Relaxed surfaces of MgCa2Co2Si2 (I4/mmm)

Miller indices refer to the conventional cell with roughly a = 3.9 Å, c = 17.2 Å. A slab's termination, or an adsorbate's site, needn't be the most stable one. Unless it was free, the lattice is the bulk crystal's, which may come from another functional.

A (001) slab (4 Ca, 4 Co, 2 Mg and 4 Si atoms), relaxed in r2SCAN+rVV10 with the first 6 atoms held:
14
Lattice="3.8821 0 0 0 3.8821 0 0 0 30.5513" pbc="T T F"
Co 1.941 0 11.893
Co 0 1.941 11.893
Si 1.941 1.941 13.048
Ca 0 0 14.276
Mg 1.941 1.941 16.276
Ca 0 0 18.276
Mg 0 0 7.459
Ca 1.941 1.941 9.501
Si 0 0 10.747
Si 1.941 1.941 19.508
Co 1.941 0 20.659
Co 0 1.941 20.659
Si 0 0 21.83
Ca 1.941 1.941 22.998

A (101) slab (16 Ca, 16 Co, 8 Mg and 16 Si atoms), relaxed in r2SCAN+rVV10:
56
Lattice="3.8821 0 0 0 17.956 0 0 0 30.1812" pbc="T T F"
Mg 0 0.531 7.372
Si 0 3.241 8.13
Si 1.941 12.557 8.12
Ca 0 6.204 8.548
Co 1.941 4.114 8.642
Ca 1.941 15.495 8.559
Co 0 13.296 8.671
Ca 0 10.692 9.662
Ca 1.941 1.588 9.829
Co 0 3.883 10.4
Co 1.941 13.008 10.404
Si 1.941 5.023 10.628
Si 0 14.142 10.679
Mg 1.941 8.019 11.047
Mg 0 17.022 11.175
Si 0 2.363 12.025
Si 1.941 11.422 11.968
Co 1.941 3.469 12.279
Co 0 12.514 12.271
Ca 0 5.778 12.756
Ca 1.941 14.793 12.831
Ca 0 9.704 13.507
Ca 1.941 0.685 13.594
Co 1.941 12.024 14.149
Co 0 3.036 14.161
Si 1.941 4.161 14.415
Si 0 13.141 14.442
Mg 1.941 7.307 15.036
Mg 0 16.269 15.145
Si 1.941 10.436 15.739
Si 0 1.46 15.766
Co 1.941 2.585 16.02
Co 0 11.553 16.033
Ca 0 4.936 16.587
Ca 1.941 13.873 16.675
Ca 0 8.784 17.35
Ca 1.941 17.798 17.425
Co 0 2.152 17.902
Co 1.941 11.062 17.91
Si 1.941 3.257 18.156
Si 0 12.155 18.213
Mg 1.941 6.555 19.007
Mg 0 15.558 19.134
Si 1.941 9.434 19.502
Si 0 0.598 19.553
Co 1.941 1.738 19.781
Co 0 10.568 19.778
Ca 0 4.033 20.352
Ca 1.941 12.885 20.519
Co 0 1.507 21.539
Co 1.941 10.281 21.51
Ca 0 8.082 21.622
Ca 1.941 17.372 21.634
Si 1.941 2.38 22.051
Si 0 11.02 22.061
Mg 1.941 5.089 22.809

A (103) slab (8 Ca, 8 Co, 4 Mg and 8 Si atoms), relaxed in r2SCAN+rVV10 with the first 10 atoms held:
28
Lattice="3.8821 0 0 -1.9411 10.5236 0 0 0 27.6162" pbc="T T F"
Ca 0 8.967 11.681
Mg 1.941 6.227 12.191
Ca 0 3.487 12.701
Co 0 0.428 13
Si 1.941 1.391 13.639
Si 1.941 8.916 13.977
Co 0 9.878 14.616
Ca 0 6.819 14.915
Mg 1.941 4.079 15.425
Ca 0 1.339 15.935
Si 0 3.153 7.556
Ca 1.941 0.879 8.324
Co 1.941 3.611 8.343
Mg 1.941 8.604 9.033
Ca 0 5.648 9.162
Co 0 2.658 9.847
Si 1.941 3.603 10.513
Si 0 0.584 10.729
Co 1.941 1.52 11.399
Co 1.941 8.786 16.217
Si 0 9.723 16.887
Si 1.941 6.704 17.103
Co 0 7.648 17.769
Ca 0 4.659 18.454
Mg 1.941 1.702 18.583
Co 1.941 6.695 19.274
Ca 1.941 9.427 19.292
Si 0 7.153 20.06

A (116) slab (12 Ca, 12 Co, 6 Mg and 12 Si atoms), relaxed in r2SCAN+rVV10:
42
Lattice="5.4902 0 0 0 12.0273 0 0 0 26.2857" pbc="T T F"
Ca 0 8.278 7.533
Si 2.745 0.3 7.99
Mg 0 4.587 8.335
Ca 0 1.15 8.411
Co 1.418 10.631 8.385
Co 4.072 10.631 8.385
Si 2.745 8.895 8.482
Ca 2.745 6.103 9.508
Mg 2.745 2.702 9.656
Si 0 10.506 10.06
Co 1.359 8.681 10.245
Co 4.132 8.681 10.245
Si 0 6.891 10.351
Ca 2.745 11.361 10.827
Ca 0 4.082 11.488
Si 2.745 8.548 11.999
Mg 0 0.683 12.103
Co 1.361 6.776 12.158
Co 4.129 6.776 12.158
Si 2.745 5.023 12.34
Ca 0 9.422 12.889
Ca 2.745 2.225 13.397
Si 0 6.624 13.946
Co 1.384 4.871 14.128
Co 4.106 4.871 14.128
Mg 2.745 10.964 14.182
Si 0 3.1 14.287
Ca 2.745 7.566 14.798
Ca 0 0.286 15.459
Si 2.745 4.756 15.935
Co 1.387 2.966 16.041
Co 4.104 2.966 16.041
Si 2.745 1.141 16.226
Mg 0 8.945 16.63
Ca 0 5.544 16.777
Si 0 2.752 17.803
Co 1.327 1.016 17.901
Co 4.164 1.016 17.901
Ca 2.745 10.497 17.874
Mg 2.745 7.06 17.951
Si 0 11.347 18.295
Ca 2.745 3.37 18.752

A (107) slab (10 Ca, 10 Co, 5 Mg and 10 Si atoms), relaxed in r2SCAN+rVV10 with the first 15 atoms held:
35
Lattice="3.8821 0 0 -1.9411 16.1696 0 0 0 27.0395" pbc="T T F"
Co 1.941 2.376 11.193
Mg 1.941 9.645 11.719
Co 0 0.745 12.245
Ca 0 12.36 12.347
Si 1.941 14.657 12.327
Si 1.941 1.371 13.216
Ca 0 3.668 13.195
Co 0 15.283 13.297
Mg 1.941 6.383 13.824
Co 1.941 13.652 14.35
Si 1.941 11.395 14.431
Ca 0 9.098 14.452
Ca 0 0.406 15.3
Si 0 14.278 15.32
Co 0 12.021 15.402
Mg 1.941 15.998 7.658
Ca 1.941 2.871 8.11
Si 0 5.268 8.251
Co 1.941 5.42 9.165
Mg 1.941 12.988 9.59
Si 0 1.781 10.234
Co 0 4.005 10.214
Ca 0 15.675 10.282
Ca 0 6.975 10.702
Si 1.941 4.636 11.2
Mg 1.941 3.141 15.795
Si 1.941 8.129 16.429
Co 1.941 10.388 16.424
Ca 0 5.742 16.931
Ca 1.941 13.244 17.35
Co 0 8.737 17.4
Si 0 10.983 17.413
Co 1.941 7.288 18.432
Si 0 7.444 19.365
Ca 1.941 9.791 19.433

A (107) slab (16 Ca, 16 Co, 8 Mg and 16 Si atoms), relaxed in r2SCAN+rVV10 with the first 17 atoms held:
56
Lattice="3.8821 0 0 -1.9411 16.1696 0 0 0 33.3531" pbc="T T F"
Co 1.941 13.652 14.35
Si 1.941 11.395 14.431
Ca 0 9.098 14.452
Ca 0 0.406 15.3
Si 0 14.278 15.32
Co 0 12.021 15.402
Mg 1.941 3.121 15.928
Si 1.941 8.133 16.536
Co 1.941 10.39 16.454
Ca 0 5.836 16.556
Si 0 11.016 17.425
Ca 1.941 13.313 17.404
Co 0 8.759 17.507
Mg 0 16.028 18.033
Si 1.941 4.871 18.64
Co 1.941 7.128 18.559
Ca 0 2.574 18.661
Mg 1.941 15.954 7.669
Ca 1.941 2.83 8.125
Si 0 5.223 8.244
Co 1.941 5.394 9.156
Mg 1.941 12.963 9.608
Co 0 3.999 10.229
Si 0 1.778 10.27
Ca 0 15.668 10.3
Ca 0 7.014 10.611
Co 1.941 2.375 11.239
Si 1.941 4.643 11.207
Mg 1.941 9.769 11.701
Co 0 0.747 12.277
Ca 0 12.401 12.367
Si 1.941 14.676 12.354
Si 1.941 1.376 13.245
Ca 0 3.667 13.224
Co 0 15.293 13.32
Mg 1.941 6.413 13.592
Ca 1.941 10.049 19.484
Co 0 5.499 19.611
Si 0 7.76 19.553
Mg 0 12.704 20.365
Co 1.941 3.856 20.647
Si 1.941 1.605 20.708
Ca 1.941 15.469 20.716
Si 0 4.47 21.632
Ca 1.941 6.738 21.626
Co 0 2.215 21.672
Mg 0 9.522 22.061
Co 1.941 0.585 22.701
Si 0 14.49 22.737
Ca 1.941 12.084 23.355
Si 0 1.184 23.685
Ca 1.941 3.443 23.651
Co 1.941 15.113 23.699
Co 0 13.689 24.761
Ca 1.941 0.041 25.725
Si 1.941 13.875 25.699

A (307) slab (20 Ca, 20 Co, 10 Mg and 20 Si atoms), relaxed in r2SCAN+rVV10 with the first 29 atoms held:
70
Lattice="3.8821 0 0 -1.9411 29.5998 0 0 0 28.1519" pbc="T T F"
Mg 1.941 6.897 11.777
Co 1.941 11.681 12.064
Si 0 20.225 12.109
Ca 0 28.703 12.12
Ca 0 4.229 12.583
Si 0 12.708 12.594
Co 1.941 21.251 12.639
Mg 1.941 26.036 12.926
Co 0 1.221 13.214
Si 1.941 9.764 13.258
Ca 1.941 18.243 13.27
Si 1.941 2.247 13.744
Ca 0 23.368 13.733
Co 0 10.79 13.789
Mg 0 15.575 14.076
Ca 0 7.782 14.419
Co 0 20.36 14.363
Si 1.941 28.903 14.408
Co 1.941 0.33 14.938
Ca 1.941 12.907 14.882
Si 1.941 21.386 14.894
Mg 1.941 5.114 15.226
Co 1.941 9.899 15.513
Si 0 18.443 15.558
Ca 0 26.921 15.569
Ca 0 2.447 16.032
Si 0 10.926 16.043
Co 1.941 19.469 16.088
Mg 1.941 24.254 16.375
Si 0 3.387 7.51
Co 1.941 3.93 8.239
Mg 1.941 9.288 8.252
Ca 1.941 1.202 8.519
Si 0 22.427 8.657
Ca 0 6.072 8.791
Co 1.941 22.969 9.376
Mg 1.941 28.06 9.516
Si 1.941 11.682 9.722
Ca 1.941 20.239 9.69
Co 0 3.128 9.838
Ca 0 25.1 9.969
Si 1.941 4.144 10.395
Co 0 12.384 10.442
Mg 0 17.487 10.689
Si 0 1.149 10.936
Ca 0 9.625 10.925
Ca 1.941 14.501 10.983
Co 0 22.189 10.978
Co 1.941 2.155 11.5
Si 1.941 23.216 11.535
Si 1.941 7.931 16.618
Co 1.941 29.027 16.646
Ca 1.941 16.572 17.092
Si 1.941 0.429 17.213
Co 0 8.957 17.169
Ca 0 21.461 17.317
Mg 0 13.63 17.456
Co 0 18.717 17.705
Si 1.941 27.054 17.754
Ca 0 6.056 18.182
Co 0 28.062 18.313
Si 1.941 19.265 18.411
Ca 1.941 10.904 18.462
Mg 1.941 3.111 18.631
Co 1.941 8.171 18.775
Ca 0 25.196 19.302
Si 0 8.74 19.494
Ca 0 0.382 19.632
Co 1.941 27.255 19.914
Si 0 27.799 20.65

A (307) slab (30 Ca, 30 Co, 15 Mg and 30 Si atoms), relaxed in r2SCAN+rVV10 with the first 28 atoms held:
105
Lattice="3.8821 0 0 -1.9411 29.5998 0 0 0 33.9001" pbc="T T F"
Co 1.941 0.33 14.938
Ca 1.941 12.907 14.882
Si 1.941 21.386 14.894
Mg 1.941 5.114 15.226
Co 1.941 9.899 15.513
Si 0 18.443 15.558
Ca 0 26.921 15.569
Ca 0 2.447 16.032
Si 0 10.926 16.043
Co 1.941 19.469 16.088
Mg 1.941 24.254 16.375
Si 1.941 7.982 16.707
Ca 1.941 16.461 16.718
Co 1.941 29.038 16.663
Si 1.941 0.465 17.193
Co 0 9.008 17.237
Ca 0 21.586 17.182
Mg 0 13.793 17.525
Co 0 18.578 17.812
Ca 0 6 17.868
Si 1.941 27.121 17.857
Ca 1.941 11.125 18.331
Si 1.941 19.604 18.343
Co 0 28.147 18.387
Mg 1.941 3.332 18.675
Co 1.941 8.117 18.962
Si 0 16.66 19.006
Ca 0 25.139 19.018
Si 0 3.374 7.519
Co 1.941 3.934 8.247
Mg 1.941 9.26 8.299
Ca 1.941 1.206 8.525
Ca 0 6.071 8.729
Si 0 22.401 8.66
Co 1.941 22.972 9.381
Mg 1.941 28.058 9.534
Ca 1.941 20.244 9.696
Co 0 3.15 9.846
Si 1.941 11.653 9.754
Ca 0 25.094 9.868
Si 1.941 4.171 10.407
Co 0 12.359 10.471
Mg 0 17.48 10.728
Si 0 1.181 10.934
Ca 1.941 14.463 10.863
Ca 0 9.614 10.953
Co 0 22.223 10.991
Co 1.941 2.181 11.509
Si 1.941 23.254 11.539
Mg 1.941 6.838 11.658
Co 1.941 11.702 12.103
Si 0 20.27 12.098
Ca 0 28.772 12.107
Ca 0 4.254 12.634
Si 0 12.75 12.621
Co 1.941 21.282 12.658
Mg 1.941 26.005 12.741
Co 0 1.235 13.208
Si 1.941 9.809 13.273
Ca 1.941 18.283 13.273
Si 1.941 2.244 13.753
Co 0 10.812 13.808
Mg 0 15.5 13.766
Ca 0 23.39 13.769
Ca 0 7.794 14.388
Co 0 20.364 14.367
Si 1.941 28.918 14.405
Ca 0 0.638 19.517
Si 0 9.129 19.489
Co 1.941 17.682 19.535
Mg 1.941 22.522 20.042
Si 1.941 6.204 20.143
Ca 1.941 14.657 20.128
Co 1.941 27.232 20.101
Ca 0 19.759 20.63
Co 0 7.216 20.687
Si 0 28.228 20.652
Mg 0 12.051 21.159
Co 0 16.756 21.243
Si 1.941 25.265 21.239
Ca 0 4.197 21.265
Ca 1.941 9.295 21.782
Si 1.941 17.762 21.805
Co 0 26.303 21.783
Mg 1.941 1.574 22.253
Co 1.941 6.294 22.384
Si 0 14.78 22.357
Co 1.941 15.809 22.909
Ca 0 23.454 22.908
Si 0 7.296 22.958
Ca 1.941 28.338 23.064
Mg 1.941 20.501 23.185
Co 1.941 25.588 23.395
Si 1.941 4.316 23.487
Co 0 5.333 24.048
Ca 1.941 12.939 24.026
Si 0 26.153 24.111
Ca 0 17.776 24.216
Mg 0 9.996 24.35
Co 0 15.056 24.517
Ca 0 2.474 25.105
Si 1.941 15.623 25.242
Ca 1.941 7.267 25.368
Co 1.941 4.535 25.651
Si 0 5.096 26.381

A (112) slab (8 Ca, 8 Co, 4 Mg and 8 Si atoms), relaxed in r2SCAN+rVV10 with the first 12 atoms held:
28
Lattice="5.4902 0 0 0 9.1854 0 0 0 24.808" pbc="T T F"
Ca 0 4.816 10.497
Co 1.373 2.132 11.094
Co 4.118 2.132 11.094
Mg 2.745 6.724 11.094
Ca 0 8.633 11.692
Si 2.745 0.619 12.059
Si 0 2.824 12.749
Ca 2.745 3.995 13.116
Co 1.373 1.311 13.714
Co 4.118 1.311 13.714
Mg 0 5.904 13.714
Ca 2.745 7.812 14.312
Si 0 4.52 7.536
Ca 2.745 5.464 7.625
Co 1.308 3.111 8.607
Co 4.182 3.111 8.607
Mg 0 7.428 8.56
Ca 2.745 0.527 8.861
Si 0 1.518 9.401
Si 2.745 3.692 10.152
Si 0 8.936 14.656
Si 2.745 1.925 15.407
Ca 0 2.916 15.947
Co 1.437 0.332 16.201
Co 4.053 0.332 16.201
Mg 2.745 5.201 16.248
Ca 0 7.164 17.183
Si 2.745 8.108 17.272

A (102) slab (12 Ca, 12 Co, 6 Mg and 12 Si atoms), relaxed in r2SCAN+rVV10 with the first 17 atoms held:
42
Lattice="3.8821 0 0 0 19.1737 0 0 0 26.6044" pbc="T T F"
Co 1.941 2.435 11.527
Mg 1.941 7.229 11.527
Co 1.941 12.022 11.527
Si 0 13.078 11.995
Ca 1.941 18.644 12.337
Ca 0 4.614 12.492
Si 1.941 10.18 12.834
Co 0 1.649 13.302
Co 0 11.236 13.302
Mg 0 16.03 13.302
Si 1.941 2.706 13.77
Ca 0 8.271 14.112
Ca 1.941 13.415 14.267
Si 0 18.981 14.609
Co 1.941 0.863 15.077
Mg 1.941 5.657 15.077
Co 1.941 10.45 15.077
Si 0 3.439 7.475
Mg 1.941 9.386 7.877
Co 1.941 4.014 8.168
Ca 1.941 1.299 8.625
Ca 0 6.199 8.6
Si 1.941 11.876 9.191
Co 0 3.313 9.805
Mg 0 17.764 9.781
Co 0 12.625 9.867
Si 1.941 4.358 10.31
Ca 1.941 14.777 10.276
Ca 0 9.9 10.516
Si 0 1.416 11.036
Si 0 11.48 15.571
Ca 0 2.925 16.183
Ca 1.941 17.2 16.248
Si 1.941 8.544 16.295
Co 0 0.208 16.736
Co 0 9.588 16.793
Mg 0 14.267 16.816
Si 1.941 0.796 17.408
Ca 0 6.787 17.945
Ca 1.941 11.595 17.983
Co 1.941 8.876 18.44
Si 0 9.483 19.134

A (105) slab (8 Ca, 8 Co, 4 Mg and 8 Si atoms), relaxed in r2SCAN+rVV10 with the first 9 atoms held:
28
Lattice="3.8821 0 0 -1.9411 13.0778 0 0 0 25.8418" pbc="T T F"
Co 1.941 0.057 10.969
Co 1.941 11.694 12.27
Ca 0 1.654 12.738
Si 1.941 9.479 12.714
Mg 1.941 4.435 12.921
Ca 0 7.216 13.104
Si 0 12.468 13.128
Co 0 10.253 13.571
Co 1.941 8.813 14.872
Si 0 2.487 7.617
Ca 1.941 0.08 7.852
Mg 1.941 10.07 7.909
Co 1.941 2.774 8.488
Co 0 1.526 9.744
Ca 0 4.564 9.773
Si 1.941 12.407 10.116
Mg 1.941 7.522 10.253
Ca 0 10.192 10.542
Si 1.941 2.301 10.617
Si 1.941 6.57 15.207
Mg 1.941 1.497 15.397
Ca 1.941 11.774 15.354
Si 0 9.536 15.73
Ca 0 4.288 16.066
Co 0 7.318 16.074
Co 1.941 6.041 17.317
Ca 1.941 8.67 17.911
Si 0 6.343 18.215

A (305) slab (18 Ca, 18 Co, 9 Mg and 18 Si atoms), relaxed in r2SCAN+rVV10 with the first 23 atoms held:
63
Lattice="3.8821 0 0 -1.9411 28.0307 0 0 0 27.353" pbc="T T F"
Co 1.941 2.768 11.552
Co 0 21.231 12.159
Ca 0 5.003 12.377
Si 1.941 10.579 12.366
Mg 0 16.447 12.462
Ca 0 27.891 12.548
Si 1.941 22.314 12.559
Co 0 11.663 12.766
Co 0 2.096 13.373
Ca 1.941 13.899 13.591
Si 0 19.475 13.58
Mg 1.941 25.342 13.676
Si 1.941 3.179 13.773
Ca 0 8.756 13.762
Co 1.941 20.559 13.98
Co 1.941 10.991 14.587
Si 0 0.34 14.794
Ca 0 22.794 14.805
Mg 1.941 6.207 14.89
Si 0 12.075 14.987
Ca 1.941 17.651 14.976
Co 1.941 1.423 15.194
Co 0 19.887 15.801
Si 0 3.437 7.438
Co 1.941 4.1 8.085
Ca 0 6.212 8.399
Ca 1.941 1.419 8.735
Si 1.941 12.296 8.677
Co 0 12.949 9.318
Ca 1.941 15.085 9.673
Co 0 3.508 9.78
Si 0 21.148 9.83
Ca 0 10.232 9.974
Mg 1.941 26.869 10.07
Si 1.941 4.587 10.203
Co 1.941 21.778 10.462
Ca 0 23.985 10.808
Co 1.941 12.379 11.008
Si 0 1.705 11.127
Mg 1.941 7.503 11.134
Ca 1.941 19.099 11.181
Si 0 13.473 11.426
Si 1.941 9.202 15.964
Ca 0 3.615 16.063
Mg 0 15.189 16.208
Si 1.941 20.937 16.224
Co 0 10.298 16.368
Ca 0 26.805 16.634
Co 0 0.948 16.888
Si 0 18.051 17.148
Ca 1.941 12.504 17.28
Mg 1.941 23.851 17.292
Si 1.941 1.753 17.514
Co 1.941 19.131 17.58
Ca 0 7.6 17.825
Co 1.941 9.797 18.058
Mg 1.941 4.371 18.636
Ca 0 21.223 18.621
Si 0 10.588 18.688
Ca 1.941 16.344 19.025
Co 0 18.546 19.263
Mg 0 13.162 19.878
Si 1.941 19.178 19.912

A (305) slab (28 Ca, 28 Co, 14 Mg and 28 Si atoms), relaxed in r2SCAN+rVV10 with the first 28 atoms held:
98
Lattice="3.8821 0 0 -1.9411 28.0307 0 0 0 33.423" pbc="T T F"
Co 1.941 10.991 14.587
Si 0 0.34 14.794
Ca 0 22.794 14.805
Mg 1.941 6.207 14.89
Si 0 12.075 14.987
Ca 1.941 17.651 14.976
Co 1.941 1.423 15.194
Co 0 19.887 15.801
Ca 0 3.659 16.019
Si 1.941 9.235 16.008
Mg 0 15.103 16.104
Si 1.941 20.97 16.201
Ca 0 26.547 16.19
Co 0 10.319 16.408
Co 0 0.751 17.015
Ca 1.941 12.554 17.233
Si 0 18.131 17.222
Mg 1.941 23.998 17.318
Si 1.941 1.835 17.415
Ca 0 7.411 17.404
Co 1.941 19.214 17.622
Co 1.941 9.647 18.229
Ca 0 21.45 18.447
Si 1.941 27.026 18.436
Mg 1.941 4.863 18.532
Si 0 10.731 18.629
Ca 1.941 16.307 18.618
Co 1.941 0.079 18.836
Si 0 3.497 7.46
Co 1.941 4.143 8.114
Ca 0 6.259 8.402
Ca 1.941 1.465 8.736
Si 1.941 12.33 8.68
Co 0 12.975 9.325
Ca 1.941 15.107 9.611
Co 0 3.553 9.805
Si 0 21.148 9.879
Ca 0 10.264 9.963
Mg 1.941 26.897 10.088
Si 1.941 4.631 10.233
Co 1.941 21.796 10.52
Ca 0 23.978 10.741
Co 1.941 12.425 11.012
Si 0 1.737 11.128
Mg 1.941 7.524 11.114
Ca 1.941 19.109 11.187
Si 0 13.515 11.437
Co 1.941 2.804 11.572
Co 0 21.288 12.208
Si 1.941 10.637 12.349
Mg 0 16.395 12.334
Ca 0 5.028 12.424
Ca 0 27.932 12.541
Si 1.941 22.384 12.619
Co 0 11.691 12.781
Co 0 2.097 13.372
Mg 1.941 25.26 13.459
Ca 1.941 13.923 13.63
Si 0 19.514 13.57
Ca 0 8.779 13.721
Si 1.941 3.17 13.784
Co 1.941 20.574 13.989
Co 0 18.523 19.426
Si 1.941 7.899 19.643
Ca 0 2.299 19.703
Si 1.941 19.586 19.825
Ca 0 25.192 19.825
Co 0 8.972 20.054
Mg 0 13.874 20.065
Co 1.941 27.399 20.643
Ca 1.941 11.154 20.888
Si 0 16.757 20.855
Ca 0 6.045 21.003
Si 1.941 0.427 21.053
Co 1.941 17.861 21.23
Mg 1.941 22.775 21.173
Co 1.941 8.25 21.86
Ca 0 20.081 22.085
Si 1.941 25.613 22.054
Mg 1.941 3.59 22.304
Si 0 9.318 22.3
Co 0 26.714 22.441
Ca 1.941 15.297 22.823
Co 0 17.438 22.935
Si 1.941 6.415 23.205
Ca 0 0.899 23.331
Mg 0 12.268 23.324
Co 0 7.501 23.628
Si 1.941 18.253 23.553
Ca 0 24.087 24.003
Co 1.941 26.252 24.141
Mg 1.941 20.894 24.614
Ca 1.941 9.609 24.683
Si 0 27.045 24.766
Ca 0 4.741 25.11
Co 1.941 6.928 25.315
Mg 1.941 1.592 25.912
Si 0 7.578 25.963

A (104) slab (16 Ca, 16 Co, 8 Mg and 16 Si atoms), relaxed in r2SCAN+rVV10 with the first 23 atoms held:
56
Lattice="3.8821 0 0 0 23.4196 0 0 0 28.1761" pbc="T T F"
Si 1.941 10.265 11.869
Si 0 13.281 11.948
Ca 0 8.059 12.508
Mg 1.941 5.275 12.635
Co 0 11.13 12.635
Co 0 22.839 12.635
Ca 0 2.491 12.762
Si 0 20.688 13.322
Si 1.941 0.285 13.401
Ca 1.941 18.482 13.961
Co 1.941 9.843 14.088
Mg 0 15.697 14.088
Co 1.941 21.552 14.088
Ca 1.941 12.913 14.215
Si 1.941 7.691 14.775
Si 0 10.707 14.854
Ca 0 5.485 15.414
Mg 1.941 2.701 15.541
Co 0 8.556 15.541
Co 0 20.265 15.541
Ca 0 23.336 15.668
Si 0 18.114 16.228
Si 1.941 21.13 16.307
Si 0 2.775 7.601
Ca 1.941 0.413 8.085
Co 1.941 3.16 8.438
Mg 0 20.782 8.46
Si 1.941 13.22 8.987
Ca 0 5.084 9.502
Ca 0 10.858 9.516
Co 0 2.065 9.821
Co 0 13.57 9.809
Mg 1.941 8.003 9.861
Si 0 23.342 10.428
Si 1.941 2.933 10.604
Ca 1.941 15.481 10.939
Mg 0 18.471 11.097
Ca 1.941 21.168 11.088
Co 1.941 0.748 11.21
Co 1.941 12.424 11.207
Mg 0 13.048 16.877
Co 1.941 7.216 16.962
Co 1.941 18.969 16.964
Ca 1.941 10.237 17.149
Ca 1.941 15.922 17.235
Si 1.941 5.03 17.563
Si 0 8.037 17.754
Co 0 5.87 18.343
Mg 1.941 23.371 18.326
Co 0 17.816 18.363
Ca 0 2.848 18.67
Ca 0 20.529 18.671
Si 1.941 18.177 19.185
Co 1.941 4.738 19.716
Ca 1.941 7.425 20.021
Si 0 5.139 20.575

A (104) slab (24 Ca, 24 Co, 12 Mg and 24 Si atoms), relaxed in r2SCAN+rVV10 with the first 23 atoms held:
84
Lattice="3.8821 0 0 0 23.4196 0 0 0 33.9882" pbc="T T F"
Si 1.941 7.691 14.775
Si 0 10.707 14.854
Ca 0 5.485 15.414
Mg 1.941 2.701 15.541
Co 0 8.556 15.541
Co 0 20.265 15.541
Ca 0 23.336 15.668
Si 0 18.114 16.228
Si 1.941 21.13 16.307
Ca 1.941 15.908 16.867
Co 1.941 7.268 16.994
Mg 0 13.123 16.994
Co 1.941 18.978 16.994
Ca 1.941 10.339 17.121
Si 1.941 5.117 17.681
Si 0 8.133 17.76
Ca 0 2.911 18.32
Mg 1.941 0.127 18.447
Co 0 5.981 18.447
Co 0 17.691 18.447
Ca 0 20.762 18.574
Si 0 15.539 19.134
Si 1.941 18.556 19.213
Si 0 2.746 7.599
Ca 1.941 0.408 8.117
Co 1.941 3.15 8.433
Mg 0 20.765 8.492
Si 1.941 13.261 9.069
Ca 0 5.108 9.39
Ca 0 10.913 9.529
Co 0 2.09 9.839
Mg 1.941 8.029 9.864
Co 0 13.621 9.909
Si 0 23.383 10.469
Si 1.941 2.972 10.609
Ca 1.941 15.541 10.935
Mg 0 18.516 11.112
Ca 1.941 21.211 11.1
Co 1.941 0.79 11.247
Co 1.941 12.49 11.279
Si 1.941 10.324 11.868
Si 0 13.347 12.07
Mg 1.941 5.314 12.409
Ca 0 8.111 12.52
Co 0 11.161 12.661
Co 0 22.883 12.674
Ca 0 2.539 12.805
Si 0 20.712 13.324
Si 1.941 0.315 13.44
Mg 0 15.658 13.944
Ca 1.941 18.482 13.939
Co 1.941 9.846 14.09
Co 1.941 21.572 14.102
Ca 1.941 12.917 14.263
Ca 1.941 13.327 19.732
Co 1.941 4.688 19.897
Co 1.941 16.402 19.901
Ca 1.941 7.751 20.006
Mg 0 10.558 20.094
Si 1.941 2.534 20.562
Si 0 5.551 20.687
Ca 0 0.3 21.166
Co 0 3.382 21.331
Co 0 15.091 21.329
Ca 0 18.141 21.467
Mg 1.941 20.941 21.545
Si 0 12.906 21.927
Si 1.941 15.929 22.124
Mg 0 7.88 22.643
Co 1.941 2.041 22.744
Co 1.941 13.766 22.713
Ca 1.941 5.066 22.964
Ca 1.941 10.729 23.091
Si 1.941 23.275 23.359
Si 0 2.862 23.539
Co 0 0.704 24.132
Co 0 12.642 24.09
Mg 1.941 18.212 24.113
Ca 0 15.349 24.465
Ca 0 21.103 24.57
Si 1.941 13.02 24.933
Co 1.941 23.022 25.522
Ca 1.941 2.283 25.81
Si 0 0.018 26.381

A (101) slab (8 Ca, 8 Co, 4 Mg and 8 Si atoms), relaxed in r2SCAN+rVV10 with the first 11 atoms held:
28
Lattice="3.8821 0 0 -1.9411 8.978 0 0 0 29.4834" pbc="T T F"
Si 0 2.312 11.998
Co 1.941 3.44 12.248
Ca 0 5.766 12.763
Ca 1.941 0.694 13.628
Co 0 3.02 14.143
Si 1.941 4.148 14.393
Mg 1.941 7.299 15.091
Si 0 1.473 15.788
Co 1.941 2.601 16.038
Ca 0 4.927 16.553
Ca 0 8.832 17.418
Mg 0 0.372 7.46
Si 0 3.167 8.132
Ca 0 6.223 8.462
Co 1.941 4.062 8.633
Ca 1.941 1.554 9.826
Co 0 3.859 10.382
Si 1.941 5.003 10.606
Mg 1.941 7.964 11.069
Co 0 2.173 17.921
Si 1.941 3.277 18.198
Mg 1.941 6.533 19.02
Si 0 0.564 19.515
Co 1.941 1.698 19.782
Ca 0 3.976 20.515
Co 0 1.385 21.531
Ca 0 8.211 21.534
Si 1.941 2.112 22.084
